Relaxed crystal structures

BaNiP2O7 (P21/c), relaxed in r2SCAN+U:
{"group": "P2_1/c", "cell": {"a": 5.448, "b": 8.451, "c": 14.021, "beta": 113.7}, "sites": [["Ba", "4e", -0.0102, 0.1397, 0.2142], ["Ni", "4e", 0.3068, 0.653, 0.6159], ["P", "4e", 0.3297, 0.1896, 0.0162], ["P", "4e", 0.4012, 0.0469, 0.6596], ["O", "4e", 0.0915, 0.1709, 0.9119], ["O", "4e", 0.1805, 0.08, 0.696], ["O", "4e", 0.3063, 0.0901, 0.1034], ["O", "4e", 0.3184, 0.1271, 0.5471], ["O", "4e", 0.3355, 0.6243, 0.7667], ["O", "4e", 0.399, 0.6654, 0.489], ["O", "4e", 0.4494, 0.6269, 0.1476]]}

BaNiAs2O7 (P-1), relaxed in r2SCAN+U:
{"group": "P-1", "cell": {"a": 5.486, "b": 7.399, "c": 7.832, "alpha": 101.71, "beta": 92.31, "gamma": 96.85}, "sites": [["Ba", "2i", 0.1809, 0.2785, 0.4285], ["Ni", "2i", 0.1684, 0.124, 0.9004], ["As", "2i", 0.299, 0.6883, 0.8964], ["As", "2i", 0.3248, 0.7739, 0.2922], ["O", "2i", 0.0892, 0.9012, 0.3001], ["O", "2i", 0.0982, 0.8506, 0.9129], ["O", "2i", 0.1945, 0.506, 0.7431], ["O", "2i", 0.2798, 0.6086, 0.0932], ["O", "2i", 0.3153, 0.6552, 0.4508], ["O", "2i", 0.3987, 0.1016, 0.7048], ["O", "2i", 0.4102, 0.2157, 0.1094]]}

BaNiAs2O7 (P21/c), relaxed in r2SCAN+U:
{"group": "P2_1/c", "cell": {"a": 5.572, "b": 8.629, "c": 14.445, "beta": 112.75}, "sites": [["Ba", "4e", -0.006, 0.1506, 0.214], ["Ni", "4e", 0.302, 0.6435, 0.6184], ["As", "4e", 0.3363, 0.1848, 0.0121], ["As", "4e", 0.4017, 0.035, 0.656], ["O", "4e", 0.0827, 0.1618, 0.9028], ["O", "4e", 0.1543, 0.0652, 0.6903], ["O", "4e", 0.3089, 0.093, 0.1106], ["O", "4e", 0.3249, 0.1152, 0.5363], ["O", "4e", 0.3255, 0.6214, 0.764], ["O", "4e", 0.3671, 0.6507, 0.4882], ["O", "4e", 0.4756, 0.6506, 0.1484]]}

RaNiP2O7 (P21/c), relaxed in r2SCAN+U:
{"group": "P2_1/c", "cell": {"a": 5.56, "b": 8.536, "c": 14.175, "beta": 114.39}, "sites": [["Ra", "4e", -0.0158, 0.1373, 0.2126], ["Ni", "4e", 0.3116, 0.6544, 0.6162], ["P", "4e", 0.3254, 0.1884, 0.0155], ["P", "4e", 0.3969, 0.0485, 0.6583], ["O", "4e", 0.0815, 0.1704, 0.9137], ["O", "4e", 0.1759, 0.0821, 0.6909], ["O", "4e", 0.3147, 0.0886, 0.1034], ["O", "4e", 0.3222, 0.13, 0.5474], ["O", "4e", 0.3444, 0.6238, 0.7655], ["O", "4e", 0.4152, 0.6646, 0.4948], ["O", "4e", 0.4417, 0.6237, 0.1457]]}

BeNiP2O7 (C2), relaxed in r2SCAN+U:
{"group": "C2", "cell": {"a": 6.395, "b": 7.837, "c": 4.427, "beta": 105.8}, "sites": [["Ni", "2b", 0, 0.32, 0.5], ["Be", "2b", 0, 0.7035, 0.5], ["P", "4c", 0.2116, 0.0173, 0.9055], ["O", "2a", 0, 0.0729, 0], ["O", "4c", 0.3845, 0.0137, 0.221], ["O", "4c", 0.2441, 0.1637, 0.6968], ["O", "4c", 0.1793, 0.8475, 0.7352]]}

MgNiSb2O7 (P-1), relaxed in r2SCAN+U:
{"group": "P-1", "cell": {"a": 5.65, "b": 7.287, "c": 7.063, "alpha": 63.99, "beta": 102.57, "gamma": 108.59}, "sites": [["Sb", "2i", 0.2297, 0.08, 0.1538], ["Sb", "2i", 0.2235, 0.5851, 0.1366], ["Ni", "2i", 0.6857, 0.2331, 0.4203], ["Mg", "2i", 0.6868, 0.7459, 0.3992], ["O", "2i", 0.0979, 0.8529, 0.0235], ["O", "2i", 0.5802, 0.7424, 0.0989], ["O", "2i", 0.8622, 0.4205, 0.1506], ["O", "2i", 0.3302, 0.3114, 0.2582], ["O", "2i", 0.5244, 0.9877, 0.3205], ["O", "2i", 0.0407, 0.8851, 0.3873], ["O", "2i", 0.2878, 0.5644, 0.4228]]}

CaNiP2O7 (P21/c), relaxed in r2SCAN+U:
{"group": "P2_1/c", "cell": {"a": 5.136, "b": 8.153, "c": 13.404, "beta": 111.12}, "sites": [["Ca", "4e", 0.0119, 0.1807, 0.2251], ["Ni", "4e", 0.3019, 0.6404, 0.6115], ["P", "4e", 0.3215, 0.2057, 0.0201], ["P", "4e", 0.4212, 0.0266, 0.6678], ["O", "4e", 0.0991, 0.1932, 0.9091], ["O", "4e", 0.1966, 0.0437, 0.7158], ["O", "4e", 0.244, 0.1066, 0.1025], ["O", "4e", 0.3072, 0.1041, 0.5507], ["O", "4e", 0.3161, 0.6214, 0.7668], ["O", "4e", 0.3807, 0.6681, 0.4719], ["O", "4e", 0.5019, 0.6486, 0.1558]]}
